Relaxed structures from a DFT study of the fcc Cu(111) / Zr-terminated P6/mmm Zr4Al3(10-10) junction

They can include metastable forms and reference structures, such as a clean host or a free molecule. Learned potentials proposed many of the starting structures, and made any amorphous part.

The stack (Al24Cu69Zr30), relaxed in r2SCAN under constraints:
123
Lattice="7.6198 0 0 -3.8747 11.2146 0 0 0 34" pbc="T T F"
Cu 0.024 1.611 6.5
Cu 2.564 1.611 6.5
Cu 5.104 1.611 6.5
Cu -1.259 3.854 6.5
Cu 1.281 3.854 6.5
Cu 3.821 3.854 6.5
Cu -0.002 6.097 6.5
Cu 2.538 6.097 6.5
Cu 5.078 6.097 6.5
Cu -1.285 8.34 6.5
Cu 1.255 8.34 6.5
Cu 3.795 8.34 6.5
Cu -2.568 10.583 6.5
Cu -0.028 10.583 6.5
Cu 2.512 10.583 6.5
Cu 1.292 0.84 8.543
Cu 3.832 0.84 8.543
Cu 6.372 0.84 8.543
Cu 0.009 3.083 8.543
Cu 2.549 3.083 8.543
Cu 5.089 3.083 8.543
Cu -1.274 5.326 8.543
Cu 1.266 5.326 8.543
Cu 3.806 5.326 8.543
Cu -2.557 7.569 8.543
Cu -0.017 7.569 8.543
Cu 2.523 7.569 8.543
Cu -1.3 9.812 8.543
Cu 1.24 9.812 8.543
Cu 3.78 9.812 8.543
Cu 6.401 2.272 10.548
Cu 5.025 4.514 10.509
Cu 5.147 0.028 10.559
Cu 0.077 0.101 10.562
Cu 2.598 0.071 10.553
Cu 3.877 2.299 10.599
Cu 1.32 2.356 10.597
Cu -0.071 4.592 10.554
Cu 2.515 4.57 10.631
Cu -1.361 6.823 10.578
Cu 3.726 6.791 10.569
Cu -0.024 9.019 10.582
Cu 2.498 8.995 10.587
Cu -2.589 9.07 10.593
Cu 1.2 6.784 10.651
Cu 6.186 3.688 12.501
Cu 4.884 5.826 12.499
Cu 2.75 10.441 12.538
Cu 5.257 1.379 12.632
Cu 2.669 1.505 12.586
Cu 1.048 4.022 12.6
Cu 3.857 8.191 12.637
Cu -1.291 8.398 12.644
Cu -0.006 10.498 12.588
Cu -2.477 10.615 12.646
Cu 0.128 1.626 12.689
Cu 3.674 3.712 12.741
Cu -0.27 6.139 12.683
Cu 2.441 6.056 12.777
Cu 1.241 8.314 12.765
Cu 1.837 2.828 14.395
Cu -2.197 7.006 14.388
Cu 1.477 10.652 14.421
Cu 2.653 0.202 14.734
Cu 4.513 2.255 14.741
Cu 2.637 7.665 14.749
Cu -3.044 9.539 14.724
Cu -1.093 3.968 14.785
Cu 0.908 5.796 14.753
Zr 3.628 4.926 15.406
Zr -0.212 8.669 15.411
Zr -0.203 1.157 15.455
Al 0.796 3.946 16.43
Al -1.145 5.895 16.387
Al 2.605 9.617 16.405
Al 4.574 0.268 16.492
Al 2.673 2.114 16.507
Al 4.529 7.714 16.49
Zr 5.531 3.063 17.265
Zr 1.695 6.789 17.262
Zr -2.148 10.524 17.261
Zr 6.533 0.298 18.774
Al 3.628 1.184 18.823
Zr 0.724 2.072 18.793
Zr 2.702 4.041 18.798
Al -0.198 4.926 18.786
Zr 4.522 5.807 18.775
Zr -1.127 7.773 18.775
Al 3.579 8.667 18.802
Zr 0.683 9.544 18.785
Zr 5.526 3.057 20.376
Zr 1.692 6.793 20.373
Zr -2.141 10.528 20.376
Al 4.592 0.248 21.174
Al 2.67 2.122 21.177
Al 0.757 3.99 21.169
Al -1.159 5.86 21.166
Al 4.546 7.723 21.166
Al 2.628 9.597 21.172
Zr -0.179 1.185 21.974
Zr 3.609 4.923 21.974
Zr -0.222 8.662 21.974
Zr 2.649 0.207 23.552
Zr 4.613 2.163 23.552
Al 1.715 3.054 23.552
Zr -1.183 3.946 23.552
Zr 0.781 5.901 23.552
Al -2.117 6.793 23.552
Zr 2.605 7.684 23.552
Zr -3.05 9.639 23.552
Al 1.672 10.531 23.552
Zr -0.179 1.185 25.13
Zr 3.609 4.923 25.13
Zr -0.222 8.662 25.13
Al 4.589 0.251 25.923
Al 2.673 2.12 25.923
Al 0.757 3.989 25.923
Al -1.159 5.858 25.923
Al 4.545 7.727 25.923
Al 2.63 9.596 25.923
Zr 5.525 3.054 26.716
Zr 1.693 6.793 26.716
Zr -2.138 10.531 26.716

The stack (Al24Cu69Zr30), relaxed in r2SCAN under constraints:
123
Lattice="7.6198 0 0 -3.8747 11.2146 0 0 0 34" pbc="T T F"
Cu 0.024 1.611 6.5
Cu 2.564 1.611 6.5
Cu 5.104 1.611 6.5
Cu -1.259 3.854 6.5
Cu 1.281 3.854 6.5
Cu 3.821 3.854 6.5
Cu -0.002 6.097 6.5
Cu 2.538 6.097 6.5
Cu 5.078 6.097 6.5
Cu -1.285 8.34 6.5
Cu 1.255 8.34 6.5
Cu 3.795 8.34 6.5
Cu -2.568 10.583 6.5
Cu -0.028 10.583 6.5
Cu 2.512 10.583 6.5
Cu 1.292 0.84 8.543
Cu 3.832 0.84 8.543
Cu 6.372 0.84 8.543
Cu 0.009 3.083 8.543
Cu 2.549 3.083 8.543
Cu 5.089 3.083 8.543
Cu -1.274 5.326 8.543
Cu 1.266 5.326 8.543
Cu 3.806 5.326 8.543
Cu -2.557 7.569 8.543
Cu -0.017 7.569 8.543
Cu 2.523 7.569 8.543
Cu -1.3 9.812 8.543
Cu 1.24 9.812 8.543
Cu 3.78 9.812 8.543
Cu 1.199 6.756 10.501
Cu 0.029 0.045 10.585
Cu 2.551 0.024 10.581
Cu 5.085 0.101 10.597
Cu 1.326 2.272 10.554
Cu 6.398 2.308 10.558
Cu 3.882 2.355 10.559
Cu 0.052 4.538 10.6
Cu 2.581 4.524 10.553
Cu 5.121 4.595 10.603
Cu -1.311 6.81 10.628
Cu 3.726 6.837 10.56
Cu -0.101 9.038 10.559
Cu 2.44 9.067 10.585
Cu -2.624 9.026 10.652
Cu 2.808 1.482 12.513
Cu 2.34 5.962 12.504
Cu 1.049 8.076 12.477
Cu 0.064 1.522 12.587
Cu 1.443 3.618 12.625
Cu -1.146 3.73 12.597
Cu 4.844 6.246 12.604
Cu 0.032 10.432 12.632
Cu 5.191 1.645 12.663
Cu 3.916 3.886 12.708
Cu -0.155 5.941 12.738
Cu 3.538 8.385 12.707
Cu 2.509 10.644 12.657
Cu -1.381 8.281 12.762
Cu -2.564 10.551 12.766
Cu 1.57 1.536 14.419
Cu 5.64 5.041 14.406
Cu 1.618 9.204 14.378
Cu 4.688 0.486 14.728
Cu 6.501 2.367 14.734
Cu 0.714 4.433 14.741
Cu 4.763 7.911 14.747
Cu -1.154 9.825 14.746
Cu 2.884 5.96 14.767
Zr -0.133 7.084 15.406
Zr 3.632 10.797 15.416
Zr 3.659 3.272 15.456
Al 2.696 8.007 16.343
Al 2.707 0.54 16.411
Al 0.808 2.412 16.482
Al -1.099 4.257 16.5
Al 4.664 6.096 16.467
Al 0.756 9.855 16.493
Zr 5.58 1.447 17.263
Zr 1.765 5.202 17.259
Zr -2.078 8.929 17.258
Zr 0.786 0.468 18.785
Zr 2.763 2.437 18.772
Al -0.139 3.324 18.819
Zr 4.579 4.206 18.801
Zr -1.063 6.179 18.804
Al 3.65 7.065 18.784
Zr 0.755 7.944 18.763
Zr 2.724 9.908 18.767
Al -0.191 10.804 18.803
Zr 5.586 1.451 20.375
Zr 1.759 5.195 20.373
Zr -2.077 8.93 20.371
Al 2.735 0.52 21.17
Al 0.824 2.386 21.172
Al -1.097 4.259 21.176
Al 4.608 6.128 21.168
Al 2.691 7.998 21.164
Al 0.778 9.86 21.163
Zr 3.672 3.323 21.973
Zr -0.159 7.061 21.973
Zr 3.629 10.799 21.973
Zr 4.676 0.562 23.55
Al 1.778 1.454 23.55
Zr 6.5 2.345 23.55
Zr 0.844 4.301 23.55
Al 5.566 5.192 23.55
Zr 2.669 6.083 23.55
Zr 4.633 8.039 23.55
Al 1.735 8.93 23.55
Zr -1.163 9.821 23.55
Zr 3.672 3.323 25.128
Zr -0.159 7.061 25.128
Zr 3.629 10.799 25.128
Al 2.736 0.519 25.921
Al 0.82 2.388 25.921
Al -1.095 4.257 25.921
Al 4.609 6.126 25.921
Al 2.693 7.995 25.921
Al 0.777 9.864 25.921
Zr 5.588 1.454 26.714
Zr 1.757 5.192 26.714
Zr -2.075 8.93 26.714

The stack (Al24Cu69Zr30), relaxed in r2SCAN under constraints:
123
Lattice="7.6198 0 0 -3.8747 11.2146 0 0 0 34" pbc="T T F"
Cu 0.024 1.611 6.5
Cu 2.564 1.611 6.5
Cu 5.104 1.611 6.5
Cu -1.259 3.854 6.5
Cu 1.281 3.854 6.5
Cu 3.821 3.854 6.5
Cu -0.002 6.097 6.5
Cu 2.538 6.097 6.5
Cu 5.078 6.097 6.5
Cu -1.285 8.34 6.5
Cu 1.255 8.34 6.5
Cu 3.795 8.34 6.5
Cu -2.568 10.583 6.5
Cu -0.028 10.583 6.5
Cu 2.512 10.583 6.5
Cu 1.292 0.84 8.543
Cu 3.832 0.84 8.543
Cu 6.372 0.84 8.543
Cu 0.009 3.083 8.543
Cu 2.549 3.083 8.543
Cu 5.089 3.083 8.543
Cu -1.274 5.326 8.543
Cu 1.266 5.326 8.543
Cu 3.806 5.326 8.543
Cu -2.557 7.569 8.543
Cu -0.017 7.569 8.543
Cu 2.523 7.569 8.543
Cu -1.3 9.812 8.543
Cu 1.24 9.812 8.543
Cu 3.78 9.812 8.543
Cu 2.526 0.025 10.522
Cu 5.045 0.102 10.542
Cu 3.819 6.802 10.55
Cu 0.011 8.99 10.546
Cu 0.019 0.088 10.63
Cu 1.218 2.303 10.582
Cu 3.739 2.334 10.566
Cu 6.31 2.301 10.643
Cu -0.021 4.512 10.596
Cu 5.074 4.535 10.581
Cu 2.511 4.577 10.59
Cu -1.251 6.759 10.568
Cu 1.297 6.815 10.565
Cu -2.511 9.032 10.598
Cu 2.548 9.085 10.589
Cu 2.383 1.33 12.525
Cu -0.137 10.39 12.501
Cu 4.832 1.635 12.636
Cu 1.323 3.714 12.646
Cu 3.797 3.888 12.635
Cu 0.207 5.959 12.569
Cu 5.07 6.016 12.587
Cu 2.618 6.11 12.634
Cu -1.143 8.129 12.647
Cu 3.894 8.247 12.575
Cu 2.317 10.766 12.577
Cu 1.37 8.329 12.674
Cu -0.084 1.596 12.796
Cu -1.311 3.834 12.757
Cu -2.69 10.45 12.757
Cu 2.832 2.563 14.408
Cu -1.112 6.256 14.429
Cu 3.014 9.554 14.38
Cu 1.935 5.14 14.725
Cu 3.776 6.995 14.735
Cu -1.969 9.026 14.747
Cu 5.892 1.464 14.758
Cu 0.042 3.273 14.754
Cu -0.192 10.986 14.752
Zr 0.961 0.524 15.41
Zr 4.783 4.29 15.414
Zr 0.904 7.994 15.442
Al 3.856 1.538 16.435
Al -0.018 5.228 16.417
Al 1.868 10.762 16.361
Al 1.905 3.328 16.494
Al -1.929 7.086 16.494
Al 3.785 8.939 16.517
Zr 6.687 2.401 17.269
Zr 2.841 6.141 17.262
Zr -0.979 9.895 17.255
Al 4.791 0.536 18.783
Zr 1.884 1.422 18.79
Zr 3.86 3.391 18.789
Al 0.95 4.283 18.806
Zr 5.674 5.158 18.788
Zr 0.027 7.129 18.779
Al 4.742 8.012 18.825
Zr 1.832 8.906 18.779
Zr 3.811 10.869 18.787
Zr 6.68 2.406 20.375
Zr 2.847 6.145 20.378
Zr -0.982 9.887 20.373
Al 3.829 1.474 21.167
Al 1.914 3.34 21.171
Al -0.005 5.213 21.174
Al -1.916 7.079 21.175
Al 3.781 8.953 21.174
Al 1.869 10.818 21.169
Zr 0.976 0.539 21.975
Zr 4.765 4.277 21.975
Zr 0.933 8.016 21.975
Zr 5.768 1.517 23.553
Al 2.87 2.408 23.553
Zr -0.027 3.3 23.553
Zr 1.937 5.255 23.553
Al -0.961 6.147 23.553
Zr 3.761 7.038 23.553
Zr -1.895 8.994 23.553
Al 2.827 9.885 23.553
Zr -0.071 10.776 23.553
Zr 0.976 0.539 25.131
Zr 4.765 4.277 25.131
Zr 0.933 8.016 25.131
Al 3.828 1.474 25.924
Al 1.913 3.343 25.924
Al -0.003 5.212 25.924
Al -1.919 7.081 25.924
Al 3.785 8.95 25.924
Al 1.869 10.819 25.924
Zr 6.68 2.408 26.717
Zr 2.849 6.147 26.717
Zr -0.983 9.885 26.717

The stack (Al24Cu70Zr30), relaxed in r2SCAN under constraints:
124
Lattice="7.6198 0 0 -3.8747 11.2146 0 0 0 34" pbc="T T F"
Cu 0.024 1.611 6.5
Cu 2.564 1.611 6.5
Cu 5.104 1.611 6.5
Cu -1.259 3.854 6.5
Cu 1.281 3.854 6.5
Cu 3.821 3.854 6.5
Cu -0.002 6.097 6.5
Cu 2.538 6.097 6.5
Cu 5.078 6.097 6.5
Cu -1.285 8.34 6.5
Cu 1.255 8.34 6.5
Cu 3.795 8.34 6.5
Cu -2.568 10.583 6.5
Cu -0.028 10.583 6.5
Cu 2.512 10.583 6.5
Cu 1.292 0.84 8.543
Cu 3.832 0.84 8.543
Cu 6.372 0.84 8.543
Cu 0.009 3.083 8.543
Cu 2.549 3.083 8.543
Cu 5.089 3.083 8.543
Cu -1.274 5.326 8.543
Cu 1.266 5.326 8.543
Cu 3.806 5.326 8.543
Cu -2.557 7.569 8.543
Cu -0.017 7.569 8.543
Cu 2.523 7.569 8.543
Cu -1.3 9.812 8.543
Cu 1.24 9.812 8.543
Cu 3.78 9.812 8.543
Cu 2.624 0.002 10.534
Cu 1.234 2.288 10.479
Cu 3.799 2.339 10.543
Cu -0.094 4.572 10.546
Cu 0.1 0.07 10.624
Cu 5.168 0.097 10.606
Cu 5.022 4.544 10.65
Cu 2.469 4.581 10.564
Cu -1.325 6.768 10.58
Cu 1.218 6.812 10.599
Cu 3.777 6.777 10.601
Cu -2.544 9.011 10.58
Cu 2.539 9.024 10.574
Cu 0.032 9.052 10.558
Cu 6.357 2.327 10.66
Cu 2.419 1.466 12.387
Cu 1.052 3.657 12.426
Cu -1.083 8.233 12.529
Cu 4.916 1.715 12.634
Cu -0.047 5.973 12.638
Cu 3.828 8.237 12.642
Cu 2.677 10.433 12.598
Cu 3.546 3.851 12.657
Cu 2.473 6.099 12.668
Cu 1.333 8.311 12.69
Cu -2.374 10.364 12.686
Cu 0.122 10.512 12.672
Cu -0.094 1.485 12.819
Cu 6.211 3.795 12.821
Cu 5.001 6.035 12.758
Cu 5.693 0.421 14.439
Cu 1.821 2.516 14.423
Cu 1.329 4.832 14.412
Cu 3.297 0.813 14.489
Cu -2.267 8.006 14.473
Cu 4.551 3.417 14.794
Cu -1.327 5.36 14.803
Cu 0.646 7.207 14.785
Cu 2.561 9.04 14.775
Cu -3.24 11.185 14.777
Zr 3.465 6.284 15.455
Zr -0.469 2.612 15.587
Zr -0.253 9.775 15.583
Al 4.501 1.541 16.502
Al 2.555 3.558 16.48
Al -3.14 9.096 16.483
Al 0.599 5.351 16.596
Al -1.313 7.188 16.562
Al 2.561 10.933 16.578
Zr 1.67 0.693 17.229
Zr 5.38 4.412 17.345
Zr 1.609 8.129 17.35
Al 3.503 2.519 18.844
Zr 0.607 3.416 18.846
Zr 6.425 1.647 18.857
Zr 2.584 5.385 18.859
Al -0.322 6.277 18.902
Zr 4.4 7.164 18.872
Zr -1.23 9.127 18.851
Al 3.516 10.02 18.871
Zr 0.588 10.887 18.858
Zr 1.637 0.667 20.429
Zr 5.406 4.4 20.449
Zr 1.593 8.14 20.452
Al 4.48 1.594 21.237
Al 2.56 3.465 21.236
Al 0.65 5.332 21.247
Al -1.267 7.21 21.25
Al 4.45 9.081 21.245
Al 2.53 10.951 21.24
Zr -0.282 2.533 22.045
Zr 3.506 6.271 22.045
Zr -0.326 10.01 22.045
Al 5.443 0.664 23.623
Zr 2.546 1.555 23.623
Zr 4.51 3.511 23.623
Al 1.612 4.402 23.623
Zr -1.286 5.294 23.623
Zr 0.678 7.249 23.623
Al -2.22 8.141 23.623
Zr 2.502 9.032 23.623
Zr -3.153 10.988 23.623
Zr -0.282 2.533 25.201
Zr 3.506 6.271 25.201
Zr -0.326 10.01 25.201
Al 4.485 1.599 25.994
Al 2.57 3.468 25.994
Al 0.654 5.337 25.994
Al -1.262 7.206 25.994
Al 4.442 9.075 25.994
Al 2.527 10.944 25.994
Zr 1.633 0.664 26.786
Zr 5.422 4.402 26.786
Zr 1.59 8.141 26.786

The stack (Al24Cu72Zr30), relaxed in r2SCAN under constraints:
126
Lattice="7.6198 0 0 -3.8747 11.2146 0 0 0 34" pbc="T T F"
Cu 0.024 1.611 6.5
Cu 2.564 1.611 6.5
Cu 5.104 1.611 6.5
Cu -1.259 3.854 6.5
Cu 1.281 3.854 6.5
Cu 3.821 3.854 6.5
Cu -0.002 6.097 6.5
Cu 2.538 6.097 6.5
Cu 5.078 6.097 6.5
Cu -1.285 8.34 6.5
Cu 1.255 8.34 6.5
Cu 3.795 8.34 6.5
Cu -2.568 10.583 6.5
Cu -0.028 10.583 6.5
Cu 2.512 10.583 6.5
Cu 1.292 0.84 8.543
Cu 3.832 0.84 8.543
Cu 6.372 0.84 8.543
Cu 0.009 3.083 8.543
Cu 2.549 3.083 8.543
Cu 5.089 3.083 8.543
Cu -1.274 5.326 8.543
Cu 1.266 5.326 8.543
Cu 3.806 5.326 8.543
Cu -2.557 7.569 8.543
Cu -0.017 7.569 8.543
Cu 2.523 7.569 8.543
Cu -1.3 9.812 8.543
Cu 1.24 9.812 8.543
Cu 3.78 9.812 8.543
Cu 0.001 0.053 10.53
Cu -2.553 9.014 10.548
Cu 2.556 0.095 10.556
Cu 5.102 0.09 10.607
Cu 1.27 2.325 10.584
Cu 3.814 2.309 10.633
Cu 6.319 2.306 10.569
Cu -0.016 4.529 10.584
Cu 2.533 4.534 10.612
Cu 5.051 4.55 10.592
Cu -1.27 6.782 10.56
Cu 1.261 6.772 10.555
Cu 3.813 6.781 10.575
Cu 2.539 9.041 10.579
Cu -0.012 9.059 10.572
Cu -0.054 1.487 12.505
Cu 1.29 8.244 12.546
Cu -2.627 10.485 12.496
Cu 6.292 3.751 12.614
Cu -0.006 5.988 12.588
Cu 2.56 6.047 12.6
Cu 5.143 6.026 12.643
Cu -1.274 8.245 12.584
Cu 3.851 8.218 12.629
Cu -0.094 10.606 12.592
Cu 2.491 1.595 12.671
Cu 1.265 3.801 12.718
Cu 3.783 3.77 12.732
Cu 2.465 10.525 12.674
Cu 5.066 1.538 12.811
Cu 1.086 0.649 14.491
Cu -0.125 2.761 14.495
Cu 0.021 7.452 14.535
Cu -1.436 9.738 14.495
Cu 1.01 9.661 14.527
Cu 3.871 5.408 14.587
Cu 3.757 9.685 14.614
Cu 1.299 5.489 14.662
Cu 2.593 7.637 14.696
Cu 3.543 0.858 14.818
Cu -1.135 5.071 14.771
Cu 4.971 2.97 14.891
Zr 6.058 0.417 15.718
Zr 2.266 3.384 15.706
Zr -2.155 7.469 15.83
Al 4.891 4.696 16.742
Al 2.871 6.356 16.72
Al 1.048 8.395 16.66
Al -0.713 10.352 16.689
Al 1.137 0.992 16.829
Al -0.735 2.93 16.786
Zr 0.093 5.647 17.372
Zr 3.887 9.409 17.404
Zr 4.021 1.893 17.55
Zr 6.804 0.922 19.028
Zr 4.907 6.631 19.019
Al 2.002 7.48 19
Zr -0.891 8.383 18.975
Zr 1.122 10.339 19.009
Al 2.093 0.001 19.053
Zr 1.163 2.885 19.053
Al 5.886 3.804 19.072
Zr 2.968 4.635 19.066
Zr 3.98 1.89 20.629
Zr 0.13 5.646 20.602
Zr 3.918 9.37 20.586
Al 1.117 0.957 21.413
Al -0.79 2.836 21.419
Al 4.908 4.713 21.421
Al 2.981 6.569 21.406
Al 1.062 8.435 21.396
Al -0.842 10.295 21.407
Zr 5.882 0.029 22.209
Zr 2.051 3.767 22.209
Zr -1.781 7.505 22.209
Zr 3.054 1.006 23.787
Al 0.157 1.898 23.787
Zr 4.879 2.789 23.787
Zr -0.777 4.745 23.787
Al 3.945 5.636 23.787
Zr 1.047 6.527 23.787
Zr 3.011 8.483 23.787
Al 0.113 9.374 23.787
Zr -2.784 10.265 23.787
Zr 5.882 0.029 25.365
Zr 2.051 3.767 25.365
Zr -1.781 7.505 25.365
Al 1.115 0.963 26.158
Al -0.801 2.832 26.158
Al 4.903 4.701 26.158
Al 2.987 6.57 26.158
Al 1.071 8.439 26.158
Al -0.844 10.309 26.158
Zr 3.967 1.898 26.951
Zr 0.135 5.636 26.951
Zr 3.923 9.374 26.951

The stack (Al24Cu71Zr30), relaxed in r2SCAN under constraints:
125
Lattice="7.6198 0 0 -3.8747 11.2146 0 0 0 34" pbc="T T F"
Cu 0.024 1.611 6.5
Cu 2.564 1.611 6.5
Cu 5.104 1.611 6.5
Cu -1.259 3.854 6.5
Cu 1.281 3.854 6.5
Cu 3.821 3.854 6.5
Cu -0.002 6.097 6.5
Cu 2.538 6.097 6.5
Cu 5.078 6.097 6.5
Cu -1.285 8.34 6.5
Cu 1.255 8.34 6.5
Cu 3.795 8.34 6.5
Cu -2.568 10.583 6.5
Cu -0.028 10.583 6.5
Cu 2.512 10.583 6.5
Cu 1.292 0.84 8.543
Cu 3.832 0.84 8.543
Cu 6.372 0.84 8.543
Cu 0.009 3.083 8.543
Cu 2.549 3.083 8.543
Cu 5.089 3.083 8.543
Cu -1.274 5.326 8.543
Cu 1.266 5.326 8.543
Cu 3.806 5.326 8.543
Cu -2.557 7.569 8.543
Cu -0.017 7.569 8.543
Cu 2.523 7.569 8.543
Cu -1.3 9.812 8.543
Cu 1.24 9.812 8.543
Cu 3.78 9.812 8.543
Cu 2.607 0.037 10.514
Cu -0.006 0.087 10.535
Cu 1.235 2.284 10.51
Cu -2.546 9.001 10.516
Cu 0.061 9.062 10.549
Cu 5.122 0.091 10.625
Cu 3.778 2.343 10.576
Cu 6.319 2.344 10.611
Cu 5.046 4.541 10.63
Cu -0.058 4.575 10.59
Cu 2.504 4.582 10.592
Cu -1.281 6.771 10.582
Cu 1.252 6.814 10.626
Cu 3.812 6.775 10.615
Cu 2.56 9.005 10.614
Cu -2.605 10.509 12.407
Cu 2.448 1.444 12.479
Cu 1.148 3.658 12.474
Cu -1.145 8.342 12.454
Cu -0.122 1.529 12.64
Cu 4.942 1.645 12.649
Cu 2.576 10.427 12.637
Cu 3.687 3.87 12.715
Cu 0.02 6.05 12.723
Cu 5.11 5.967 12.722
Cu 2.568 6.138 12.696
Cu 3.984 8.22 12.712
Cu 0.028 10.504 12.705
Cu 6.299 3.768 12.774
Cu 1.346 8.321 12.77
Cu 1.52 4.828 14.419
Cu 5.982 0.572 14.512
Cu 2.349 2.681 14.456
Cu -1.592 7.39 14.498
Cu -1.851 9.693 14.453
Cu 0.921 0.494 14.57
Cu 3.471 0.69 14.653
Cu 4.911 3.182 14.827
Cu 2.984 8.949 14.817
Cu -0.993 5.095 14.887
Cu 1.134 7.118 14.899
Zr 3.868 6.018 15.427
Zr -0.011 2.591 15.748
Zr 0.401 9.674 15.755
Al 3.098 10.827 16.547
Al 4.941 1.38 16.611
Al 3.02 3.361 16.636
Al -2.697 8.789 16.552
Al 1.108 5.193 16.708
Al -0.775 7.018 16.689
Zr 2.121 0.49 17.243
Zr 5.835 4.246 17.441
Zr 2.11 7.952 17.432
Zr 6.898 1.471 18.929
Al 3.966 2.328 18.94
Zr 1.079 3.238 18.94
Zr -0.746 8.955 18.936
Al 4.004 9.858 18.909
Zr 1.075 10.709 18.932
Zr 3.062 5.208 18.962
Al 0.16 6.097 19.001
Zr 4.887 6.992 18.964
Zr 2.109 0.484 20.506
Zr 5.878 4.225 20.539
Zr 2.079 7.966 20.533
Al 4.953 1.412 21.319
Al 3.031 3.282 21.323
Al 1.125 5.154 21.337
Al -0.79 7.038 21.337
Al -2.695 8.907 21.319
Al 3.009 10.774 21.315
Zr 0.19 2.356 22.125
Zr 3.978 6.094 22.125
Zr 0.147 9.832 22.125
Al 5.916 0.487 23.703
Zr 3.018 1.378 23.703
Zr 4.982 3.334 23.703
Al 2.084 4.225 23.703
Zr -0.814 5.116 23.703
Zr 1.15 7.072 23.703
Al -1.747 7.963 23.703
Zr 2.975 8.854 23.703
Zr -2.681 10.81 23.703
Zr 0.19 2.356 25.281
Zr 3.978 6.094 25.281
Zr 0.147 9.832 25.281
Al 4.958 1.421 26.074
Al 3.042 3.29 26.074
Al 1.126 5.16 26.074
Al -0.789 7.029 26.074
Al -2.705 8.898 26.074
Al 2.999 10.767 26.074
Zr 2.106 0.487 26.867
Zr 5.894 4.225 26.867
Zr 2.063 7.963 26.867

The stack (Al24Cu69Zr30, net moment 1.2 μB), relaxed in r2SCAN under constraints:
123
Lattice="7.6198 0 0 -3.8747 11.2146 0 0 0 34" pbc="T T F"
Cu 0.024 1.611 6.5
Cu 2.564 1.611 6.5
Cu 5.104 1.611 6.5
Cu -1.259 3.854 6.5
Cu 1.281 3.854 6.5
Cu 3.821 3.854 6.5
Cu -0.002 6.097 6.5
Cu 2.538 6.097 6.5
Cu 5.078 6.097 6.5
Cu -1.285 8.34 6.5
Cu 1.255 8.34 6.5
Cu 3.795 8.34 6.5
Cu -2.568 10.583 6.5
Cu -0.028 10.583 6.5
Cu 2.512 10.583 6.5
Cu 1.292 0.84 8.543
Cu 3.832 0.84 8.543
Cu 6.372 0.84 8.543
Cu 0.009 3.083 8.543
Cu 2.549 3.083 8.543
Cu 5.089 3.083 8.543
Cu -1.274 5.326 8.543
Cu 1.266 5.326 8.543
Cu 3.806 5.326 8.543
Cu -2.557 7.569 8.543
Cu -0.017 7.569 8.543
Cu 2.523 7.569 8.543
Cu -1.3 9.812 8.543
Cu 1.24 9.812 8.543
Cu 3.78 9.812 8.543
Cu 1.198 6.757 10.501
Cu 0.029 0.045 10.585
Cu 2.55 0.025 10.58
Cu 5.085 0.102 10.597
Cu 1.325 2.273 10.553
Cu 6.398 2.308 10.559
Cu 3.882 2.356 10.558
Cu 0.051 4.538 10.599
Cu 2.58 4.525 10.554
Cu 5.12 4.595 10.603
Cu -1.312 6.81 10.628
Cu 3.726 6.837 10.56
Cu -0.102 9.039 10.559
Cu 2.439 9.067 10.585
Cu -2.625 9.027 10.651
Cu 2.807 1.485 12.51
Cu 2.339 5.965 12.505
Cu 1.047 8.078 12.477
Cu 0.065 1.522 12.587
Cu 1.441 3.62 12.623
Cu -1.147 3.729 12.597
Cu 4.843 6.245 12.603
Cu 0.032 10.434 12.634
Cu 5.19 1.645 12.663
Cu 3.914 3.887 12.709
Cu -0.156 5.941 12.737
Cu 3.539 8.385 12.706
Cu 2.508 10.645 12.659
Cu -1.383 8.281 12.761
Cu -2.564 10.55 12.766
Cu 1.574 1.529 14.419
Cu 5.642 5.043 14.406
Cu 1.627 9.198 14.379
Cu 4.694 0.483 14.729
Cu 6.505 2.365 14.734
Cu 0.719 4.432 14.742
Cu 4.762 7.911 14.747
Cu -1.152 9.822 14.746
Cu 2.887 5.957 14.766
Zr -0.132 7.083 15.406
Zr 3.634 10.795 15.418
Zr 3.662 3.27 15.457
Al 2.697 8.004 16.345
Al 2.71 0.538 16.411
Al 0.811 2.411 16.48
Al -1.096 4.256 16.498
Al 4.666 6.095 16.467
Al 0.759 9.853 16.491
Zr 5.582 1.447 17.263
Zr 1.767 5.2 17.259
Zr -2.077 8.928 17.258
Zr 0.787 0.467 18.781
Zr 2.764 2.436 18.768
Al -0.137 3.323 18.817
Zr 4.58 4.206 18.796
Zr -1.062 6.178 18.8
Al 3.651 7.064 18.784
Zr 0.756 7.943 18.76
Zr 2.725 9.908 18.763
Al -0.19 10.803 18.802
Zr 5.587 1.45 20.374
Zr 1.759 5.195 20.373
Zr -2.075 8.929 20.371
Al 2.735 0.521 21.169
Al 0.826 2.385 21.171
Al -1.098 4.259 21.175
Al 4.609 6.127 21.167
Al 2.691 7.998 21.163
Al 0.779 9.859 21.162
Zr 3.672 3.323 21.973
Zr -0.159 7.061 21.973
Zr 3.629 10.799 21.973
Zr 4.676 0.562 23.55
Al 1.778 1.454 23.55
Zr 6.5 2.345 23.55
Zr 0.844 4.301 23.55
Al 5.566 5.192 23.55
Zr 2.669 6.083 23.55
Zr 4.633 8.039 23.55
Al 1.735 8.93 23.55
Zr -1.163 9.821 23.55
Zr 3.672 3.323 25.128
Zr -0.159 7.061 25.128
Zr 3.629 10.799 25.128
Al 2.736 0.519 25.921
Al 0.82 2.388 25.921
Al -1.095 4.257 25.921
Al 4.609 6.126 25.921
Al 2.693 7.995 25.921
Al 0.777 9.864 25.921
Zr 5.588 1.454 26.714
Zr 1.757 5.192 26.714
Zr -2.075 8.93 26.714
